Relaxed surfaces of SrGe2P2 (P42mc)

Miller indices refer to the conventional cell with roughly a = 7.4 Å, c = 8.3 Å. A slab's termination, or an adsorbate's site, needn't be the most stable one. Unless it was free, the lattice is the bulk crystal's, which may come from another functional.

A (100) slab (32 Ge, 32 P and 16 Sr atoms), relaxed in r2SCAN+rVV10 with the first 30 atoms held:
80
Lattice="7.5031 0 0 0 16.5501 0 0 0 30.4061" pbc="T T F"
Ge 3.752 3.016 12.725
Ge 3.752 11.291 12.725
P 1.719 2.139 13.384
P 5.784 2.139 13.384
P 1.719 10.414 13.384
P 5.784 10.414 13.384
P 1.819 6.277 13.484
P 5.684 6.277 13.484
P 1.819 14.552 13.484
P 5.684 14.552 13.484
Ge 3.752 5.104 13.962
Ge 3.752 13.379 13.962
Sr 0 0 15.203
Sr 3.752 0.226 15.203
Sr 0 4.138 15.203
Sr 0 8.276 15.203
Sr 3.752 8.501 15.203
Sr 0 12.413 15.203
Ge 3.752 5.104 16.444
Ge 3.752 13.379 16.444
P 1.819 6.277 16.922
P 5.684 6.277 16.922
P 1.819 14.552 16.922
P 5.684 14.552 16.922
P 1.719 2.139 17.022
P 5.784 2.139 17.022
P 1.719 10.414 17.022
P 5.784 10.414 17.022
Ge 3.752 3.016 17.681
Ge 3.752 11.291 17.681
Sr 0 12.416 8.119
Sr 0 0.073 8.492
Ge 3.752 13.332 8.514
Sr 3.752 8.454 8.671
P 1.793 6.233 9.443
P 5.71 6.233 9.443
P 1.842 14.408 9.382
P 5.661 14.408 9.382
P 1.767 10.506 9.547
P 5.736 10.506 9.547
P 1.655 2.278 9.579
P 5.848 2.278 9.579
Ge 3.752 5.125 9.585
Ge 3.752 2.817 10.218
Ge 3.752 11.546 10.208
Sr 0 4.359 11.239
Ge 1.231 9.292 11.423
Ge 6.272 9.292 11.423
Ge 2.474 15.397 11.394
Ge 5.029 15.397 11.394
Ge 1.262 0.974 11.452
Ge 6.241 0.974 11.452
Ge 2.453 7.187 11.476
Ge 5.051 7.187 11.476
Sr 0 12.671 11.586
Sr 0 4.396 18.82
Ge 2.453 15.462 18.93
Ge 5.051 15.462 18.93
Ge 1.231 1.017 18.983
Ge 6.272 1.017 18.983
Ge 2.474 7.122 19.013
Ge 5.029 7.122 19.013
Ge 1.262 9.249 18.954
Ge 6.241 9.249 18.954
Sr 0 12.634 19.167
Ge 3.752 3.271 20.198
Ge 3.752 11.092 20.188
P 1.655 10.554 20.827
P 5.848 10.554 20.827
Ge 3.752 13.4 20.821
P 1.767 2.231 20.859
P 5.736 2.231 20.859
P 1.842 6.133 21.025
P 5.661 6.133 21.025
P 1.793 14.508 20.963
P 5.71 14.508 20.963
Sr 3.752 0.178 21.735
Ge 3.752 5.057 21.892
Sr 0 8.348 21.914
Sr 0 4.141 22.287

A (100) slab (16 Ge, 16 P and 8 Sr atoms), relaxed in r2SCAN+rVV10 with the first 15 atoms held:
40
Lattice="7.5031 0 0 0 8.2751 0 0 0 30.3058" pbc="T T F"
Ge 1.241 0.967 13.171
Ge 6.262 0.967 13.171
Sr 0 4.364 13.171
Ge 2.478 7.153 13.171
Ge 5.025 7.153 13.171
Ge 3.752 3.016 14.444
P 1.719 2.139 15.103
P 5.784 2.139 15.103
P 1.819 6.277 15.203
P 5.684 6.277 15.203
Ge 3.752 5.104 15.681
Sr 0 0 16.922
Sr 3.752 0.226 16.922
Sr 0 4.138 16.922
Ge 3.752 5.104 18.163
P 1.734 6.612 7.678
P 5.769 6.612 7.678
Ge 3.752 5.943 8.068
Sr 0 4.541 9.251
Sr 0 8.14 9.656
Sr 3.752 0.127 10.012
Ge 3.752 5.065 10.491
P 1.706 2.2 11.213
P 5.797 2.2 11.213
P 1.843 6.229 11.183
P 5.66 6.229 11.183
Ge 3.752 3.085 11.9
P 1.677 2.063 18.666
P 5.826 2.063 18.666
P 1.824 6.263 18.683
P 5.679 6.263 18.683
Ge 3.752 2.919 19.195
Ge 2.546 7.28 20.631
Ge 4.957 7.28 20.631
Sr 0 4.392 20.659
Ge 1.254 1.141 20.786
Ge 6.25 1.141 20.786
Ge 3.752 2.856 21.659
P 1.756 2.549 22.565
P 5.747 2.549 22.565

A (110) slab (16 Ge, 16 P and 8 Sr atoms), relaxed in r2SCAN+rVV10 with the first 14 atoms held:
40
Lattice="8.2751 0 0 0 10.6109 0 0 0 26.3122" pbc="T T F"
Ge 3.016 0.901 11.404
Ge 7.153 9.71 11.404
Ge 5.104 1.775 12.279
Ge 0.967 8.836 12.279
P 6.277 5.235 13.005
P 2.139 5.376 13.005
Sr 0.226 2.653 13.156
Sr 4.364 7.958 13.156
P 6.277 0.071 13.307
P 2.139 10.54 13.307
Ge 5.104 3.53 14.034
Ge 0.967 7.081 14.034
Ge 3.016 4.405 14.908
Ge 7.153 6.206 14.908
P 0.525 0.49 8.296
P 4.662 10.121 8.296
Ge 0.531 2.695 9.038
Ge 4.669 7.916 9.038
Ge 6.638 0.553 9.502
Ge 2.5 10.058 9.502
P 6.367 2.702 10.461
P 2.229 7.909 10.461
Sr 4.25 5.139 10.63
Sr 0.113 5.472 10.63
P 2.12 2.936 10.675
P 6.258 7.675 10.675
Sr 4.16 0.017 15.587
Sr 0.023 10.594 15.587
P 6.296 2.484 15.76
P 2.158 8.127 15.76
P 2.103 2.472 15.94
P 6.24 8.139 15.94
Ge 7.265 4.407 16.762
Ge 3.127 6.204 16.762
Ge 0.904 3.276 17.84
Ge 5.041 7.335 17.84
Sr 4.311 3.341 18.04
Sr 0.174 7.27 18.04
P 2.126 5.179 18.609
P 6.264 5.432 18.609

A (001) slab (16 Ge, 16 P and 8 Sr atoms), relaxed in r2SCAN+rVV10 with the first 18 atoms held:
40
Lattice="7.5031 0 0 0 7.5031 0 0 0 31.7243" pbc="T T F"
Ge 3.752 1.241 12.578
Ge 3.752 6.262 12.578
P 1.819 1.719 13.75
P 5.684 1.719 13.75
P 1.819 5.784 13.75
P 5.684 5.784 13.75
Ge 2.478 3.752 14.627
Ge 5.025 3.752 14.627
Sr 0 0 15.749
Sr 3.752 0 15.975
Ge 1.241 3.752 16.716
Ge 6.262 3.752 16.716
P 1.719 1.819 17.888
P 5.784 1.819 17.888
P 1.719 5.684 17.888
P 5.784 5.684 17.888
Ge 3.752 2.478 18.765
Ge 3.752 5.025 18.765
Ge 6.159 3.752 8.105
Sr 4.24 0 8.296
Ge 1.074 3.752 8.673
P 2.009 1.832 9.361
P 2.009 5.671 9.361
P 5.967 1.957 9.725
P 5.967 5.546 9.725
Ge 3.889 2.516 10.532
Ge 3.889 4.987 10.532
Sr 0.2 0 11.35
Sr 7.373 3.752 11.974
Sr 0.014 0 19.776
Sr 7.486 3.752 20.074
Ge 3.663 1.25 20.91
Ge 3.663 6.253 20.91
P 1.66 1.823 21.885
P 1.66 5.68 21.885
P 5.62 1.832 22.038
P 5.62 5.672 22.038
Ge 4.58 3.752 22.613
Ge 2.105 3.752 23.234
Sr 0.078 0 23.553

A (101) slab (16 Ge, 16 P and 8 Sr atoms), relaxed in r2SCAN+rVV10 with the first 19 atoms held:
40
Lattice="7.5031 0 0 0 11.1702 0 0 0 24.6812" pbc="T T F"
Ge 3.752 9.078 10.022
Sr 0 1.091 11.233
P 1.819 9.625 11.164
P 5.684 9.625 11.164
P 1.719 3.897 11.322
P 5.784 3.897 11.322
Sr 3.752 1.258 11.385
Ge 3.752 4.989 11.423
Sr 0 6.843 11.385
Ge 2.478 8.91 13.258
Ge 5.025 8.91 13.258
Ge 3.752 5.705 13.742
P 1.719 1.453 14.017
P 5.784 1.453 14.017
Sr 0 4.156 14.012
P 1.819 6.895 14.175
P 5.684 6.895 14.175
Ge 1.241 10.457 14.661
Ge 6.262 10.457 14.661
Ge 3.752 10.391 7.915
Ge 2.545 2.6 8.152
Ge 4.958 2.6 8.152
P 1.897 0.518 8.45
P 5.606 0.518 8.45
P 1.73 6.563 8.545
P 5.773 6.563 8.545
Sr 0 9.126 8.496
Ge 1.218 4.43 9.088
Ge 6.285 4.43 9.088
Ge 3.752 6.699 9.595
Ge 3.752 1.776 15.063
Ge 3.752 4.108 15.805
Sr 0 7.004 16.615
Sr 3.752 7.213 16.59
Ge 3.752 10.961 16.599
Sr 0 1.957 16.814
P 1.756 4.553 16.834
P 5.747 4.553 16.834
P 1.758 9.992 16.94
P 5.745 9.992 16.94

A (112) slab (32 Ge, 32 P and 16 Sr atoms), relaxed in r2SCAN+rVV10 with the first 30 atoms held:
80
Lattice="10.6109 0 0 0 13.4562 0 0 0 28.9282" pbc="T T F"
P 7.808 2.277 12.935
P 8.109 9.005 12.935
P 2.803 2.165 13.023
P 2.502 8.893 13.023
Ge 1.775 0.1 13.146
Ge 0.901 3.47 13.116
Sr 7.958 5.681 13.102
Ge 3.53 6.828 13.146
Ge 4.405 10.198 13.116
Sr 7.958 12.409 13.102
Ge 9.71 2.05 14.224
Ge 1.775 5.444 14.225
Ge 6.206 8.778 14.224
Ge 3.53 12.172 14.225
P 5.235 0.248 14.518
P 0.071 6.976 14.518
Sr 5.305 3.45 14.555
Sr 0 10.178 14.555
P 0.071 0.01 14.703
P 5.235 6.738 14.703
P 2.803 4.821 16.198
P 2.502 11.549 16.198
P 7.808 4.709 16.285
P 8.109 11.437 16.285
Sr 2.653 1.497 16.364
Ge 8.836 2.644 16.409
Ge 9.71 6.015 16.379
Sr 2.653 8.225 16.364
Ge 7.081 9.372 16.409
Ge 6.206 12.743 16.379
Ge 2.229 0.988 7.546
Ge 3.076 7.716 7.546
P 0.176 1.873 7.828
P 5.129 8.601 7.828
P 2.445 6.602 9.499
P 2.861 13.33 9.499
Ge 9.861 0.984 9.724
P 8.006 6.456 9.685
Ge 6.055 7.712 9.724
P 7.91 13.184 9.685
Sr 2.181 3.479 9.822
Sr 3.124 10.207 9.822
Ge 7.19 4.439 10.05
Ge 8.726 11.167 10.05
Ge 8.876 2.889 10.949
Ge 4.283 6.339 10.863
Ge 7.04 9.617 10.949
Ge 1.023 13.067 10.863
P 5.178 4.154 11.031
P 0.127 10.882 11.031
Sr 5.215 0.878 11.229
Sr 0.091 7.606 11.229
P 10.437 4.524 11.393
P 5.479 11.252 11.393
Ge 7.059 1.273 17.585
Ge 0.917 4.672 17.565
Ge 8.858 8.001 17.585
Ge 4.388 11.4 17.565
Sr 5.235 5.988 17.763
Sr 0.071 12.716 17.763
P 10.603 2.542 17.866
P 5.314 9.27 17.866
P 5.372 2.824 18.038
P 10.544 9.552 18.038
Sr 8.194 3.971 19.314
Sr 7.723 10.7 19.314
P 2.558 0.344 19.389
P 2.748 7.072 19.389
P 8.151 0.556 19.589
P 7.765 7.284 19.589
Ge 1.846 4.977 19.83
Ge 3.459 11.705 19.83
Ge 4.224 2.03 20.012
Ge 1.082 8.758 20.012
Ge 5.999 0.242 20.406
Ge 9.918 6.97 20.406
Sr 0.838 2.2 20.762
Sr 4.468 8.928 20.762
P 10.472 4.994 21.272
P 5.445 11.722 21.272
